Relaxed surfaces of GaZnCu2Si2S3P3 (P2)

Miller indices refer to the conventional cell with roughly a = 5.3 Å, b = 31.6 Å, c = 5.3 Å, beta = 90.1°. A slab's termination, or an adsorbate's site, needn't be the most stable one. Unless it was free, the lattice is the bulk crystal's, which may come from another functional.

A (031) slab (24 Cu, 12 Ga, 36 P, 36 S, 24 Si and 12 Zn atoms), relaxed in r2SCAN+rVV10 with the first 55 atoms held:
144
Lattice="5.2938 0 0 -0.0159 35.0137 0 0 0 28.2784" pbc="T T F"
Cu 0.005 2.36 11.694
Cu 2.65 8.095 11.746
Zn 2.639 31.493 11.717
Cu 0 13.887 11.768
Cu 2.644 19.696 11.781
Cu -0.005 25.523 11.786
P 1.353 27.226 12.333
S 4.023 33.299 12.276
S 1.418 4.059 12.375
S 4.053 9.805 12.425
P 1.353 15.553 12.373
P 4.014 21.391 12.354
Zn 2.652 0.05 12.868
Zn 0.003 5.813 12.904
Zn 2.647 11.583 12.938
Ga -0.003 17.384 12.955
Ga 2.642 23.212 12.959
Ga -0.008 29.042 12.962
S 3.923 1.899 13.491
S 1.271 7.645 13.552
S 3.93 13.4 13.621
P 1.37 19.194 13.571
P 4.003 25.041 13.567
P 1.345 30.868 13.554
Si 2.65 3.537 14.06
Si 0 9.287 14.103
Si 2.644 15.061 14.135
Si -0.005 20.884 14.141
Si 2.639 26.746 14.128
Ga -0.011 32.672 14.082
S 3.881 5.205 14.633
S 1.25 34.5 14.641
S 1.241 10.948 14.675
P 3.935 16.774 14.778
P 1.27 22.626 14.786
P 3.925 28.479 14.799
Cu 0.003 1.296 15.198
Cu 2.647 7.016 15.257
Cu -0.003 12.735 15.316
Si 2.642 18.548 15.327
Si -0.008 24.41 15.314
Si 2.636 30.271 15.301
S 1.376 3.03 15.719
S 4.023 8.764 15.754
S 1.359 14.496 15.779
P 3.913 20.347 15.842
P 1.275 26.192 15.835
P 3.928 32.034 15.85
Cu 0 4.752 16.406
Zn 2.634 33.885 16.429
Cu 2.644 10.487 16.457
Cu -0.005 16.279 16.479
Cu 2.639 22.088 16.493
Cu -0.011 27.915 16.497
S 4.033 0.678 16.987
P 4.314 19.194 7.428
P 1.343 13.085 7.541
S 4.099 30.866 7.504
S 1.51 1.691 7.659
S 4.14 7.457 7.709
P 1.15 24.539 7.742
Cu 2.81 17.687 7.761
Ga 0.193 14.64 8.645
Ga 3.018 20.694 8.634
Zn 3.049 32.483 8.576
Zn 0.334 3.27 8.698
Zn 2.964 9.032 8.748
Ga 0.352 26.453 8.748
P 1.553 28.428 8.667
S 3.941 34.577 8.708
S 1.284 5.324 8.764
S 3.863 11.113 8.815
P 4.146 22.769 8.805
P 1.258 16.736 8.904
Ga 0.048 30.178 9.197
Si 2.636 1.114 9.3
Si 5.215 18.521 9.348
Si 5.271 6.887 9.351
Si 2.443 12.617 9.356
Si 2.583 24.315 9.408
S 3.834 2.824 10.003
S 1.26 32.073 9.956
S 1.174 8.584 10.06
P 3.78 14.325 10.125
P 1.245 20.232 10.088
P 3.832 26.081 10.124
Cu 5.272 33.904 10.425
Cu 2.603 4.68 10.488
Cu 5.168 10.399 10.507
Si 2.643 16.19 10.627
Si 0.025 22.065 10.611
Si 2.627 27.946 10.561
S 1.377 0.622 11.025
S 4.024 6.373 11.073
S 1.295 12.074 11.142
P 3.932 17.968 11.137
P 4.001 29.65 11.102
P 1.309 23.799 11.191
S 1.404 6.437 17.086
S 4.043 12.201 17.143
P 1.366 17.932 17.09
P 4.029 23.801 17.066
P 1.381 29.644 17.053
Zn 2.535 2.307 17.586
Zn 5.286 8.184 17.579
Zn 2.652 13.996 17.617
Ga 0.045 19.784 17.611
Ga 2.611 25.567 17.68
Ga -0.003 31.459 17.653
S 3.862 4.243 18.168
S 1.244 10.053 18.224
P 1.252 21.686 18.248
P 3.889 27.461 18.211
P 1.318 33.296 18.242
S 3.929 15.817 18.314
Si 2.611 5.882 18.778
Si 5.264 11.688 18.835
Si 2.676 17.518 18.855
Si 5.244 23.457 18.93
Si 2.667 29.233 18.892
Ga 4.958 34.785 18.923
S 0.977 1.856 19.345
S 3.782 7.646 19.319
S 1.149 13.438 19.376
P 3.903 19.304 19.443
Si 2.986 21.37 19.501
Si 0.323 27.108 19.463
P 3.97 30.941 19.524
Cu 0.261 3.988 19.551
Cu 2.936 9.736 19.575
Cu 0.339 15.562 19.649
P 1.328 25.124 19.622
Si 2.323 32.41 20.117
Cu 0.056 6.535 20.227
Cu 2.711 12.299 20.271
Zn 2.401 0.643 20.457
Cu 0.208 18.321 20.471
S 1.724 5.295 20.631
P 3.989 22.849 20.637
P 1.416 28.618 20.618
Cu 0.674 30.769 20.556
S 4.378 11.047 20.67
S 1.768 16.88 20.699
P 3.817 34.065 20.896
